Relaxed point defects in GaGeSbO6 (P42nm)

Each is one defect in a periodic cell, named by the atoms that it adds and removes. Nearby atoms may have rearranged, and its site needn't be the most stable one. Unless it was free, the lattice is the bulk crystal's, which may come from another functional.

Sb in place of one Ge atom (Ga20Ge19O120Sb21, charge +1), relaxed in r2SCAN:
180
Lattice="4.5373 9.0746 -8.9506 4.5373 9.0746 8.9506 9.0746 -4.5373 -8.9506" pbc="T T T"
O 12.726 5.423 -16.452
O 12.222 3.148 -14.936
O 14.484 8.194 -13.495
Ga 11.311 2.233 -13.422
O 12.721 5.429 -13.426
Ga 11.304 6.844 -13.434
O 10.475 1.395 -11.898
O 12.212 3.137 -11.91
Sb 9.077 4.535 -11.949
O 10.474 5.945 -11.909
O 12.2 7.674 -11.907
Sb 13.609 9.074 -11.949
O 9.981 -0.919 -10.46
Ge 11.347 2.266 -10.461
O 9.997 3.619 -10.463
O 8.163 5.447 -10.458
Ge 6.815 6.803 -10.475
Ge 11.327 6.816 -10.463
O 9.983 8.169 -10.459
O 14.516 8.152 -10.461
O 12.691 9.987 -10.462
Ge 15.886 11.34 -10.479
O 12.688 5.459 -10.426
Ga 9.074 0.005 -8.968
O 10.476 1.391 -9.017
O 7.683 3.138 -9.018
O 12.22 3.14 -9.016
Ga 9.086 4.522 -8.971
O 5.941 5.929 -9.024
O 10.46 5.935 -9.018
O 7.685 7.675 -9.021
O 12.2 7.681 -9.015
Ga 9.074 9.082 -8.966
Ga 13.593 9.062 -8.971
O 10.467 10.474 -9.019
O 14.995 10.451 -9.044
O 16.747 12.208 -9.013
Sb 6.806 2.27 -7.473
Sb 11.352 2.262 -7.471
Sb 6.842 6.771 -7.485
Sb 11.331 6.803 -7.471
O 5.423 8.19 -7.502
Sb 11.343 11.344 -7.474
Sb 15.842 11.304 -7.498
O 9.944 -0.869 -7.437
O 8.203 0.855 -7.432
O 5.408 3.685 -7.432
O 9.948 3.661 -7.437
O 8.224 5.383 -7.432
O 12.741 5.405 -7.426
O 9.924 8.206 -7.431
O 14.467 8.213 -7.436
O 8.204 9.95 -7.435
O 12.744 9.941 -7.436
O 14.483 12.739 -7.435
O 7.734 -1.379 -5.988
Ge 9.079 0.002 -5.992
O 10.434 1.347 -5.985
O 5.885 1.361 -5.984
O 7.727 3.178 -5.984
O 12.262 3.18 -5.983
Ge 4.532 4.537 -5.992
Ge 9.093 4.514 -5.99
O 5.877 5.918 -5.988
O 10.423 5.886 -5.982
O 7.694 7.737 -5.988
O 12.244 7.721 -5.983
Sb 4.537 9.075 -5.993
Ge 9.074 9.083 -5.991
Ge 13.594 9.066 -5.991
O 10.425 10.431 -5.984
O 14.954 10.417 -5.984
O 5.927 10.466 -5.987
O 7.732 12.272 -5.984
O 12.261 12.258 -5.984
Ge 13.612 13.606 -5.991
O 14.992 14.952 -5.988
O 5.399 -0.855 -4.55
O 3.656 0.886 -4.54
O 8.196 0.863 -4.548
Ga 6.806 2.27 -4.493
Ga 11.35 2.261 -4.494
O 5.415 3.676 -4.548
O 9.956 3.653 -4.54
O 3.664 5.419 -4.544
O 8.212 5.394 -4.55
O 12.735 5.411 -4.549
Ga 6.844 6.769 -4.483
Ga 11.334 6.804 -4.492
O 5.428 8.185 -4.476
O 9.934 8.2 -4.546
O 14.476 8.204 -4.543
O 12.735 9.949 -4.542
O 8.193 9.953 -4.544
Ga 11.343 11.344 -4.492
Ga 6.838 11.38 -4.472
O 9.951 12.74 -4.542
O 14.493 12.735 -4.544
O 12.752 14.489 -4.546
O 3.14 -1.401 -2.962
Sb 4.53 0.013 -2.994
O 5.936 1.41 -2.962
O 10.481 1.398 -2.964
O 3.131 3.141 -2.964
O 7.675 3.129 -2.962
O 12.212 3.133 -2.965
Sb 4.54 4.54 -2.998
Sb 9.081 4.527 -2.994
O 5.948 5.94 -2.957
O 10.472 5.94 -2.961
O 7.674 7.669 -2.959
O 12.197 7.672 -2.963
Sb 9.072 9.079 -2.999
Sb 13.601 9.071 -2.996
O 5.937 10.477 -2.96
O 10.475 10.48 -2.96
O 12.211 12.208 -2.96
Sb 9.085 13.618 -2.996
O 10.489 15.016 -2.963
Sb 4.537 9.075 -2.924
O 7.674 12.219 -2.947
O 3.614 0.922 -1.505
Ge 2.263 2.273 -1.528
Ge 6.806 2.269 -1.517
O 5.458 3.626 -1.512
O 9.997 3.617 -1.506
O 8.166 5.445 -1.509
O 3.633 5.461 -1.51
O 12.692 5.455 -1.525
Ge 6.822 6.798 -1.512
Ge 11.333 6.811 -1.523
O 5.461 8.155 -1.475
O 9.985 8.167 -1.507
O 8.152 9.995 -1.512
O 12.693 9.99 -1.507
Ge 6.801 11.348 -1.51
Ge 11.343 11.344 -1.517
O 9.993 12.699 -1.507
O 8.168 14.533 -1.509
O 1.401 1.406 -0.062
O 7.682 3.14 -0.068
O 3.154 3.162 -0.093
Ga 13.611 4.539 -0.079
O 5.949 5.933 -0.064
O 10.463 5.938 -0.07
O 7.689 7.679 -0.067
O 12.208 7.685 -0.073
O 5.929 10.474 -0.065
O 10.466 10.476 -0.067
O 7.673 12.222 -0.067
Ga 9.074 4.532 -0.015
Ga 4.556 4.551 -0.02
Ga 4.537 9.076 0.015
Ga 9.063 9.092 -0.021
Ga 9.075 13.609 -0.018
Sb 2.306 2.31 1.453
O 5.405 3.673 1.514
O 3.682 5.401 1.515
O 8.225 5.408 1.519
Sb 6.818 6.811 1.48
Sb 11.307 6.843 1.466
O 5.408 8.209 1.524
O 9.924 8.231 1.518
O 8.2 9.953 1.514
Sb 6.797 11.352 1.479
O 8.205 14.483 1.513
Ge 4.555 4.548 2.96
O 5.905 5.893 2.968
O 7.726 7.728 2.969
Ge 4.537 9.075 2.958
Ge 9.056 9.1 2.96
O 5.886 10.434 2.967
O 7.715 12.267 2.966
O 3.673 5.41 4.408
O 5.414 8.203 4.401
Ga 6.815 6.81 4.458
Ga 6.799 11.352 4.457
Sb 4.537 9.075 5.936
O 5.937 10.481 5.986
O 5.457 8.158 7.426

Ge in place of one Ga atom (Ga19Ge21O120Sb20, charge +1), relaxed in r2SCAN:
180
Lattice="4.5373 9.0746 -8.9506 4.5373 9.0746 8.9506 9.0746 -4.5373 -8.9506" pbc="T T T"
O 12.761 5.387 -16.445
O 12.27 3.192 -14.94
O 12.737 5.41 -13.504
O 14.481 8.199 -13.497
Ga 11.347 2.266 -13.436
Ga 11.341 6.808 -13.441
Sb 9.083 4.53 -11.951
Sb 13.61 9.076 -11.951
O 10.481 1.398 -11.908
O 12.213 3.131 -11.911
O 10.478 5.941 -11.912
O 12.207 7.672 -11.912
O 9.987 -0.93 -10.454
Ge 11.348 2.264 -10.466
O 9.996 3.616 -10.461
O 8.168 5.443 -10.457
O 12.697 5.451 -10.462
Ge 6.83 6.783 -10.46
Ge 11.344 6.806 -10.467
O 9.985 8.16 -10.46
O 14.529 8.171 -10.458
O 12.704 9.996 -10.459
Ge 15.882 11.345 -10.481
Ga 9.078 0.006 -8.967
O 10.474 1.392 -9.019
O 7.682 3.139 -9.019
O 12.22 3.137 -9.02
Ga 9.088 4.525 -8.967
O 5.934 5.933 -9.021
O 10.471 5.934 -9.019
O 7.681 7.678 -9.021
O 12.214 7.682 -9.019
Ga 9.08 9.078 -8.967
Ga 13.613 9.08 -8.968
O 10.47 10.471 -9.019
O 15.031 10.495 -9.021
O 16.793 12.254 -9.009
Sb 6.806 2.269 -7.473
Sb 11.348 2.265 -7.474
Sb 6.824 6.789 -7.48
Sb 11.343 6.806 -7.473
O 5.389 8.225 -7.494
Sb 11.343 11.343 -7.473
Sb 15.883 11.346 -7.463
O 9.937 -0.877 -7.44
O 8.207 0.859 -7.435
O 5.405 3.679 -7.435
O 9.946 3.668 -7.433
O 8.218 5.395 -7.437
O 12.746 5.403 -7.435
O 9.934 8.209 -7.435
O 14.479 8.22 -7.437
O 8.198 9.938 -7.44
O 12.754 9.947 -7.436
O 14.488 12.749 -7.44
O 7.73 -1.372 -5.995
Ge 9.077 0 -5.995
O 10.431 1.349 -5.987
O 5.888 1.354 -5.984
O 7.724 3.184 -5.984
O 12.263 3.182 -5.983
Ge 4.535 4.537 -5.994
Ge 9.083 4.531 -5.99
O 5.882 5.91 -5.995
O 10.429 5.892 -5.982
O 7.703 7.731 -5.995
O 12.256 7.722 -5.982
Ge 4.538 9.074 -5.985
Ge 9.075 9.077 -5.994
Ge 13.609 9.074 -5.991
O 5.879 10.42 -5.989
O 10.427 10.429 -5.985
O 14.969 10.431 -5.979
O 7.717 12.256 -5.979
O 12.26 12.258 -5.984
Ge 13.611 13.61 -5.994
O 14.984 14.955 -5.995
O 5.412 8.202 -4.553
O 8.194 9.948 -4.55
O 14.493 12.738 -4.55
O 5.404 -0.875 -4.545
O 3.658 0.872 -4.539
O 8.198 0.868 -4.548
Ga 6.806 2.269 -4.493
Ga 11.345 2.266 -4.498
O 5.413 3.669 -4.548
O 9.954 3.665 -4.539
O 3.668 5.413 -4.547
O 8.207 5.412 -4.545
O 12.737 5.41 -4.538
Ga 6.809 6.804 -4.491
Ga 11.339 6.81 -4.49
O 9.94 8.2 -4.542
O 14.482 8.199 -4.543
O 12.737 9.943 -4.54
Ga 6.802 11.345 -4.486
Ga 11.343 11.343 -4.491
O 9.95 12.743 -4.54
O 12.746 14.486 -4.542
Sb 4.536 0.002 -2.995
O 5.939 1.404 -2.959
O 10.481 1.407 -2.964
O 3.131 3.131 -2.965
O 7.673 3.133 -2.96
O 12.218 3.14 -2.958
Sb 4.539 4.537 -3
Sb 9.076 4.536 -2.995
O 5.943 5.94 -2.961
O 7.671 7.671 -2.962
Sb 4.537 9.075 -2.999
Sb 9.066 9.082 -3.001
Sb 13.614 9.072 -2.995
O 5.936 10.481 -2.961
O 10.476 10.479 -2.96
O 7.668 12.214 -2.958
O 12.211 12.208 -2.96
Sb 9.072 13.615 -2.995
O 3.112 -1.391 -2.946
O 10.5 5.928 -2.946
O 12.22 7.649 -2.946
O 10.466 15.037 -2.946
O 3.608 0.912 -1.505
Ge 2.268 2.267 -1.531
Ge 6.806 2.269 -1.517
O 5.445 3.616 -1.508
O 10.005 3.626 -1.505
O 3.62 5.442 -1.507
O 12.719 5.428 -1.452
O 8.164 5.453 -1.509
Ge 6.805 6.807 -1.517
Ge 11.319 6.83 -1.509
O 5.452 8.161 -1.511
O 9.981 8.169 -1.507
O 8.153 9.996 -1.511
O 12.696 9.984 -1.509
Ge 6.801 11.349 -1.516
Ge 11.343 11.343 -1.516
O 9.991 12.702 -1.509
O 8.162 14.542 -1.504
O 1.356 1.357 -0.059
O 3.118 3.117 -0.07
O 7.679 3.141 -0.069
O 5.935 5.93 -0.069
O 10.469 5.934 -0.07
O 7.678 7.678 -0.069
O 12.215 7.68 -0.07
O 5.929 10.475 -0.07
O 10.468 10.473 -0.068
O 7.675 12.22 -0.068
Ga 4.536 4.532 -0.017
Ga 9.069 4.534 -0.016
Ga 4.537 9.075 -0.017
Ga 9.061 9.087 -0.016
Ga 9.072 13.606 -0.016
Sb 2.266 2.266 1.487
O 5.395 3.666 1.515
O 3.67 5.392 1.514
O 8.215 5.404 1.516
Sb 6.806 6.806 1.477
Sb 11.326 6.823 1.47
O 5.403 8.21 1.515
O 9.932 8.217 1.513
O 8.203 9.944 1.518
Sb 6.801 11.347 1.476
O 8.212 14.489 1.511
Ge 4.54 4.538 2.96
O 5.893 5.89 2.969
O 7.72 7.72 2.969
Ge 4.537 9.075 2.953
Ge 9.066 9.08 2.96
O 5.886 10.431 2.968
O 7.719 12.263 2.964
O 3.667 5.413 4.408
O 5.413 8.202 4.412
Ga 6.81 6.802 4.46
Ga 6.805 11.346 4.452
Sb 4.537 9.075 5.944
O 5.931 10.471 5.992
O 5.43 8.184 7.498
Ge 4.537 9.075 8.933

Ga in place of one Ge atom (Ga21Ge19O120Sb20, charge -1), relaxed in r2SCAN:
180
Lattice="4.5373 9.0746 -8.9506 4.5373 9.0746 8.9506 9.0746 -4.5373 -8.9506" pbc="T T T"
O 12.729 5.421 -16.44
O 12.219 3.145 -14.93
Ga 11.345 2.27 -13.45
O 14.488 8.215 -13.49
O 12.719 5.431 -13.435
Ga 11.362 6.789 -13.437
O 10.474 1.4 -11.914
O 12.199 3.127 -11.901
Sb 9.073 4.539 -11.947
O 10.46 5.953 -11.899
O 12.198 7.691 -11.899
Sb 13.609 9.078 -11.946
O 9.991 -0.912 -10.461
Ge 11.342 2.27 -10.471
O 9.983 3.621 -10.456
O 8.156 5.448 -10.462
Ge 6.806 6.805 -10.467
Ge 11.348 6.802 -10.466
O 9.995 8.162 -10.457
O 14.529 8.164 -10.457
O 12.698 9.995 -10.456
Ge 15.877 11.344 -10.463
O 12.698 5.453 -10.449
Ga 9.071 0 -8.968
O 10.467 1.398 -9.021
O 7.677 3.141 -9.02
O 12.212 3.143 -9.016
Ga 9.068 4.542 -8.965
O 5.945 5.912 -9.032
O 10.469 5.932 -9.016
O 7.699 7.665 -9.032
O 12.217 7.679 -9.016
Ga 9.073 9.072 -8.967
Ga 13.613 9.075 -8.966
O 10.471 10.47 -9.019
O 15.003 10.468 -9.016
O 16.744 12.209 -9.025
Sb 6.806 2.269 -7.473
Sb 11.34 2.27 -7.473
Sb 6.792 6.818 -7.482
Sb 11.342 6.806 -7.472
O 5.419 8.191 -7.49
Sb 11.343 11.344 -7.473
Sb 15.878 11.341 -7.466
O 9.944 -0.849 -7.44
O 8.21 0.873 -7.435
O 5.401 3.665 -7.435
O 9.936 3.675 -7.434
O 8.204 5.407 -7.436
O 12.746 5.403 -7.433
O 9.946 8.21 -7.435
O 14.472 8.198 -7.437
O 8.223 9.944 -7.441
O 12.737 9.932 -7.437
O 14.463 12.743 -7.44
O 7.717 -1.346 -5.985
Ge 9.071 -0.004 -5.993
O 5.893 1.352 -5.983
O 10.426 1.358 -5.983
O 7.718 3.186 -5.983
O 12.255 3.187 -5.984
Ge 4.54 4.542 -5.993
Ge 9.065 4.545 -5.993
O 5.894 5.884 -5.986
O 10.427 5.89 -5.983
O 7.726 7.717 -5.986
O 12.259 7.717 -5.983
Ga 4.538 9.074 -5.99
Ge 9.068 9.072 -5.994
Ge 13.61 9.07 -5.993
O 10.428 10.429 -5.984
O 14.946 10.408 -5.985
O 5.93 10.467 -5.979
O 7.74 12.279 -5.985
O 12.258 12.259 -5.984
Ge 13.618 13.615 -5.994
O 14.959 14.97 -5.986
O 5.416 -0.878 -4.542
O 3.668 0.869 -4.545
O 8.202 0.878 -4.543
Ga 6.806 2.269 -4.491
Ga 11.341 2.272 -4.49
O 5.409 3.659 -4.543
O 9.943 3.669 -4.544
O 3.661 5.396 -4.539
O 8.195 5.415 -4.542
O 12.738 5.411 -4.544
Ga 6.787 6.822 -4.487
Ga 11.341 6.807 -4.49
O 5.43 8.181 -4.484
O 9.95 8.203 -4.544
O 14.479 8.192 -4.542
O 12.731 9.94 -4.543
O 8.213 9.951 -4.54
Ga 6.804 11.343 -4.5
Ga 11.343 11.343 -4.492
O 9.955 12.747 -4.543
O 14.473 12.736 -4.54
O 12.735 14.484 -4.544
O 3.135 -1.404 -2.962
Sb 4.542 -0.005 -2.998
O 5.942 1.403 -2.959
O 10.476 1.406 -2.958
O 3.135 3.131 -2.958
O 7.669 3.135 -2.959
O 12.205 3.136 -2.959
Sb 4.539 4.534 -2.995
Sb 9.069 4.542 -2.998
O 10.476 5.942 -2.962
O 12.208 7.671 -2.962
Sb 4.537 9.075 -3.005
Sb 9.075 9.073 -2.997
Sb 13.611 9.073 -2.999
O 5.949 10.485 -2.951
O 10.478 10.478 -2.961
O 7.675 12.212 -2.963
O 12.208 12.208 -2.961
Sb 9.074 13.614 -2.999
O 10.478 15.016 -2.962
O 5.95 5.921 -2.948
O 7.689 7.66 -2.949
O 3.628 0.915 -1.512
Ge 2.271 2.269 -1.512
Ge 6.806 2.269 -1.516
O 5.451 3.617 -1.505
O 9.983 3.622 -1.512
O 3.619 5.448 -1.507
O 8.154 5.45 -1.506
O 12.696 5.454 -1.515
Ge 6.801 6.81 -1.516
Ge 11.342 6.808 -1.517
O 5.451 8.159 -1.498
O 9.992 8.165 -1.511
O 8.166 9.991 -1.505
O 12.698 9.994 -1.512
Ge 6.807 11.342 -1.52
Ge 11.343 11.344 -1.52
O 9.988 12.693 -1.512
O 8.157 14.525 -1.51
O 1.404 1.403 -0.074
O 3.146 3.145 -0.065
O 7.678 3.142 -0.069
O 5.932 5.933 -0.065
O 10.45 5.948 -0.081
O 7.679 7.68 -0.066
O 12.203 7.7 -0.081
O 5.936 10.47 -0.066
O 10.471 10.472 -0.069
O 7.681 12.214 -0.07
Ga 4.536 4.537 -0.015
Ga 9.076 4.54 -0.016
Ga 13.611 4.538 -0.004
Ga 4.537 9.075 -0.02
Ga 9.08 9.071 -0.015
Ga 9.077 13.612 -0.018
Sb 2.27 2.272 1.485
O 5.412 3.68 1.514
O 3.676 5.414 1.514
O 8.203 5.403 1.515
Sb 6.806 6.807 1.478
Sb 11.357 6.794 1.469
O 5.402 8.21 1.517
O 9.944 8.206 1.515
O 8.213 9.938 1.517
Sb 6.809 11.342 1.477
O 8.205 14.461 1.511
Ge 4.538 4.542 2.958
O 5.89 5.895 2.968
O 7.721 7.722 2.967
Ge 4.537 9.075 2.96
Ge 9.084 9.067 2.958
O 5.893 10.425 2.967
O 7.722 12.254 2.968
O 3.669 5.421 4.409
O 5.41 8.201 4.406
Ga 6.807 6.805 4.46
Ga 6.808 11.34 4.461
Sb 4.537 9.075 5.954
O 5.943 10.476 5.991
O 5.452 8.158 7.436
